Relaxed structures from a DFT study of C substituting for Si at the coincidence interface of C54 TiSi2(001) with Si-terminated 3C-SiC(111)

They can include metastable forms and reference structures, such as a clean host or a free molecule. Learned potentials proposed many of the starting structures, and made any amorphous part.

A slab (C29Si69Ti21, net moment 1 μB), relaxed in r2SCAN with the first 23 atoms held:
119
Lattice="7.1153 4.1324 0 -7.1577 4.1324 0 0 0 36.32" pbc="T T F"
Si 2.013 2.316 14.02
Si -1.06 2.913 13.993
Si 0.956 5.28 13.977
Si -2.12 5.855 14.02
Si -0.066 8.226 14.012
Si -4.133 3.515 14.056
Si 4.022 4.667 14.057
C -3.802 5.279 14.547
C 0.277 1.771 14.618
C -0.731 4.649 14.614
C -2.76 2.281 14.693
C 5.426 3.492 14.686
C 2.333 4.121 14.692
C 1.263 7.054 14.693
Ti -1.344 1.059 16.422
Si 0.933 2.021 16.514
Si -1.376 4.418 16.481
Ti 0.907 5.341 16.52
Si -3.173 2.805 16.6
Si 2.775 3.618 16.587
Si -6.112 3.726 16.58
Si -1.448 6.82 16.588
Ti -3.806 5.271 16.728
C -1.386 1.139 5.333
Si -1.096 2.643 6.441
Si 6.886 4.261 6.439
Si 4.279 4.773 6.439
Si 2.01 2.312 6.516
Si -4.11 3.508 6.515
Si -2.1 5.857 6.512
Si 0.972 5.271 6.719
C 2.4 4.133 6.942
C -0.724 4.6 6.943
C 1.232 7.078 6.941
C -3.79 5.272 7.106
C 0.377 1.747 7.215
C -2.805 2.366 7.21
C 5.378 3.428 7.207
Si 0.321 1.728 9.04
Si -2.765 2.331 9.036
Si 5.388 3.485 9.032
Si 2.352 4.101 8.96
Si -0.733 4.657 8.959
Si -3.792 5.273 8.995
Si 1.282 7.054 8.961
C -1.395 1.135 9.641
C 3.681 2.913 9.621
C 0.644 3.514 9.599
C -2.423 4.103 9.621
C -5.48 4.666 9.626
C 2.646 5.864 9.606
C -0.394 6.433 9.598
Si -1.397 1.135 11.515
Si 3.683 2.912 11.513
Si 0.631 3.502 11.495
Si -2.429 4.101 11.513
Si -5.481 4.671 11.519
Si 2.662 5.86 11.507
Si -0.4 6.45 11.495
C 1.982 2.331 12.118
C -1.078 2.909 12.111
C -4.124 3.48 12.14
C 0.964 5.272 12.121
C -2.09 5.875 12.118
C -0.069 8.222 12.124
C 4.023 4.674 12.151
Ti -0.23 3.203 18.557
Si -0.165 0.467 18.717
Si -2.61 1.712 18.679
Ti -4.9 3.179 18.685
Ti 4.454 3.22 18.677
Si 2.184 4.675 18.695
Si -0.289 5.94 18.74
Si 2.099 1.779 18.828
Si -2.562 4.635 18.831
Si -0.264 1.815 20.802
Ti -2.6 3.168 20.844
Si -0.192 4.58 20.808
Ti 2.149 3.232 20.857
Si -4.971 4.566 20.863
Si 4.581 4.583 20.862
Si 2.092 5.947 20.863
Si -2.639 5.973 20.867
Ti -0.245 7.335 20.862
Ti 0.968 1.141 22.965
Si -1.363 2.547 22.975
Si 3.368 2.535 22.983
Si -3.819 3.873 22.977
Si 0.917 3.867 22.988
Si 5.684 3.866 22.978
Ti -1.417 5.258 22.971
Ti 3.336 5.266 22.991
Si 0.98 6.652 22.983
Ti -1.419 1.136 25.084
Si -3.763 2.541 25.116
Si 0.993 2.546 25.107
Si -6.187 3.866 25.098
Si -1.458 3.876 25.137
Si 3.291 3.881 25.136
Ti -3.789 5.272 25.098
Ti 0.955 5.269 25.133
Si -1.374 6.644 25.116
Si -0.08 0.648 27.125
Si -2.623 1.779 27.237
Si 2.15 1.811 27.234
Ti 4.541 3.15 27.213
Ti -4.985 3.216 27.287
Ti -0.22 3.24 27.304
Si -2.631 4.584 27.284
Si 2.174 4.621 27.313
Si -0.273 5.887 27.284
Si 0.012 7.567 29.053
Si -4.34 4.81 29.296
Ti -2.475 3.03 29.372
Ti 2.264 3.182 29.359
Si 4.543 4.597 29.351
Ti -1.794 5.792 29.382
Si -0.176 1.766 29.476
Si -0.047 4.072 29.909

A slab (C29Si69Ti21, net moment 7 μB), relaxed in r2SCAN with the first 23 atoms held:
119
Lattice="7.1153 4.1324 0 -7.1577 4.1324 0 0 0 36.32" pbc="T T F"
Si 2.013 2.316 14.02
Si -1.06 2.913 13.993
Si 0.956 5.28 13.977
Si -2.12 5.855 14.02
Si -0.066 8.226 14.012
Si -4.133 3.515 14.056
Si 4.022 4.667 14.057
C -3.802 5.279 14.547
C 0.277 1.771 14.618
C -0.731 4.649 14.614
C -2.76 2.281 14.693
C 5.426 3.492 14.686
C 2.333 4.121 14.692
C 1.263 7.054 14.693
Ti -1.344 1.059 16.422
Si 0.933 2.021 16.514
Si -1.376 4.418 16.481
Ti 0.907 5.341 16.52
Si -3.173 2.805 16.6
Si 2.775 3.618 16.587
Si -6.112 3.726 16.58
Si -1.448 6.82 16.588
Ti -3.806 5.271 16.728
Si 2.005 2.319 6.498
Si -1.055 2.909 6.5
Si -4.116 3.5 6.498
Si 4.033 4.681 6.498
Si 0.972 5.271 6.499
Si -2.091 5.861 6.495
Si -0.061 8.222 6.5
C 0.308 1.728 7.106
C -2.754 2.319 7.104
C 5.396 3.499 7.101
C 2.334 4.09 7.103
C -0.728 4.681 7.102
C -3.789 5.272 7.103
C 1.302 7.042 7.105
Si 0.305 1.727 9.002
Si -2.756 2.319 9
Si 5.394 3.499 8.996
Si 2.332 4.089 8.999
Si -0.733 4.682 8.998
Si -3.791 5.272 9
Si 1.302 7.042 9.002
C -1.395 1.135 9.617
C 3.696 2.911 9.618
C 0.629 3.503 9.613
C -2.432 4.092 9.618
C -5.486 4.681 9.623
C 2.664 5.856 9.621
C -0.397 6.454 9.614
Si -1.398 1.135 11.507
Si 3.695 2.909 11.511
Si 0.625 3.495 11.5
Si -2.438 4.093 11.511
Si -5.484 4.683 11.517
Si 2.671 5.859 11.512
Si -0.405 6.46 11.5
C 1.986 2.336 12.121
C -1.083 2.905 12.113
C -4.131 3.482 12.143
C 0.964 5.272 12.117
C -2.089 5.87 12.121
C -0.07 8.229 12.125
C 4.029 4.672 12.152
Ti -0.231 3.202 18.558
Si -0.168 0.467 18.713
Si -2.611 1.712 18.679
Ti -4.899 3.178 18.686
Ti 4.451 3.219 18.679
Si 2.183 4.673 18.694
Si -0.287 5.941 18.737
Si 2.099 1.778 18.828
Si -2.561 4.633 18.832
Si -0.264 1.811 20.8
Ti -2.601 3.168 20.846
Si -0.193 4.582 20.808
Ti 2.154 3.228 20.857
Si -4.972 4.568 20.867
Si 4.579 4.585 20.864
Si 2.095 5.944 20.861
Si -2.642 5.968 20.872
Ti -0.248 7.335 20.853
Ti 0.965 1.139 22.974
Si -1.368 2.541 22.97
Si 3.369 2.525 23
Si -3.813 3.881 22.988
Si 0.914 3.857 22.968
Si 5.68 3.862 22.97
Ti -1.418 5.261 22.979
Ti 3.333 5.261 22.999
Si 0.983 6.662 22.961
Ti -1.416 1.125 25.071
Si -3.764 2.546 25.118
Si 0.989 2.559 25.11
Si -6.187 3.854 25.085
Si -1.438 3.859 25.126
Ti -3.797 5.272 25.142
Ti 0.971 5.261 25.071
Si -1.398 6.662 25.128
Si 3.311 3.861 25.161
Si -0.102 0.578 27.125
Si -0.261 5.821 27.136
Si -2.625 1.756 27.186
Si 2.106 1.845 27.295
Ti -0.269 3.154 27.342
Ti -4.957 3.29 27.308
Si -2.587 4.581 27.302
Si 2.098 4.614 27.261
Ti 4.543 3.128 27.351
Si -0.041 7.465 29.011
Ti -2.624 3.019 29.336
Si 4.159 4.673 29.295
Si -3.808 5.339 29.342
Si -0.578 1.48 29.449
Ti 1.694 3.332 29.394
Ti -1.033 5.183 29.402
Si 1.894 5.892 29.373
C -0.416 3.284 29.667

A slab (C29Si69Ti21, net moment 7 μB), relaxed in r2SCAN with the first 23 atoms held:
119
Lattice="7.1153 4.1324 0 -7.1577 4.1324 0 0 0 36.32" pbc="T T F"
Si 2.013 2.316 14.02
Si -1.06 2.913 13.993
Si 0.956 5.28 13.977
Si -2.12 5.855 14.02
Si -0.066 8.226 14.012
Si -4.133 3.515 14.056
Si 4.022 4.667 14.057
C -3.802 5.279 14.547
C 0.277 1.771 14.618
C -0.731 4.649 14.614
C -2.76 2.281 14.693
C 5.426 3.492 14.686
C 2.333 4.121 14.692
C 1.263 7.054 14.693
Ti -1.344 1.059 16.422
Si 0.933 2.021 16.514
Si -1.376 4.418 16.481
Ti 0.907 5.341 16.52
Si -3.173 2.805 16.6
Si 2.775 3.618 16.587
Si -6.112 3.726 16.58
Si -1.448 6.82 16.588
Ti -3.806 5.271 16.728
Si 2.005 2.319 6.498
Si -1.055 2.908 6.5
Si -4.116 3.5 6.498
Si 4.033 4.68 6.498
Si 0.972 5.271 6.499
Si -2.091 5.861 6.495
Si -0.061 8.221 6.5
C 0.308 1.728 7.106
C -2.753 2.319 7.104
C 5.396 3.499 7.101
C 2.334 4.09 7.103
C -0.728 4.681 7.102
C -3.789 5.272 7.103
C 1.303 7.042 7.106
Si 0.305 1.727 9.002
Si -2.756 2.319 9
Si 5.394 3.499 8.997
Si 2.332 4.089 8.999
Si -0.733 4.682 8.998
Si -3.791 5.272 9
Si 1.302 7.042 9.002
C -1.395 1.135 9.617
C 3.696 2.911 9.618
C 0.629 3.502 9.613
C -2.432 4.092 9.618
C -5.486 4.68 9.623
C 2.665 5.856 9.621
C -0.397 6.453 9.614
Si -1.398 1.135 11.507
Si 3.695 2.908 11.511
Si 0.625 3.494 11.5
Si -2.438 4.093 11.511
Si -5.484 4.683 11.517
Si 2.671 5.859 11.512
Si -0.405 6.46 11.5
C 1.986 2.336 12.121
C -1.083 2.905 12.113
C -4.13 3.482 12.143
C 0.964 5.272 12.117
C -2.089 5.869 12.121
C -0.07 8.229 12.125
C 4.03 4.672 12.152
Ti -0.232 3.202 18.559
Si -0.167 0.465 18.716
Si -2.614 1.708 18.678
Ti -4.9 3.177 18.685
Ti 4.454 3.219 18.677
Si 2.184 4.674 18.695
Si -0.289 5.939 18.74
Si 2.1 1.78 18.829
Si -2.563 4.636 18.832
Si -0.265 1.812 20.804
Ti -2.599 3.165 20.841
Si -0.193 4.581 20.811
Ti 2.147 3.233 20.859
Si -4.975 4.565 20.863
Si 4.583 4.582 20.859
Si 2.092 5.946 20.861
Si -2.639 5.973 20.868
Ti -0.244 7.334 20.861
Ti 0.966 1.139 22.968
Si 3.367 2.532 22.983
Si -1.362 2.553 22.972
Si -3.818 3.872 22.966
Si 0.914 3.866 22.996
Si 5.685 3.86 22.977
Ti -1.421 5.258 22.978
Ti 3.336 5.263 22.985
Si 0.981 6.647 22.983
Ti -1.41 1.134 25.071
Si -3.774 2.527 25.102
Si 0.998 2.538 25.119
Si -6.191 3.86 25.085
Si -1.462 3.889 25.147
Si 3.306 3.877 25.129
Ti -3.791 5.263 25.09
Ti 0.956 5.268 25.146
Si -1.397 6.647 25.135
Si -0.124 0.587 27.145
Si 2.131 1.717 27.216
Si -2.566 1.902 27.151
Ti -5.008 3.169 27.25
Ti -0.234 3.203 27.311
Ti 4.523 3.223 27.281
Si 2.088 4.489 27.276
Si -2.648 4.622 27.298
Si -0.309 5.894 27.294
Si 3.663 5.033 29.134
Si 0.16 7.494 29.084
Si -4.616 4.598 29.318
Ti 2.154 2.979 29.39
Ti -2.509 3.132 29.377
C 4.166 3.266 29.361
Ti -1.823 5.817 29.445
Si -0.328 1.669 29.455
Si -0.101 3.942 30.007
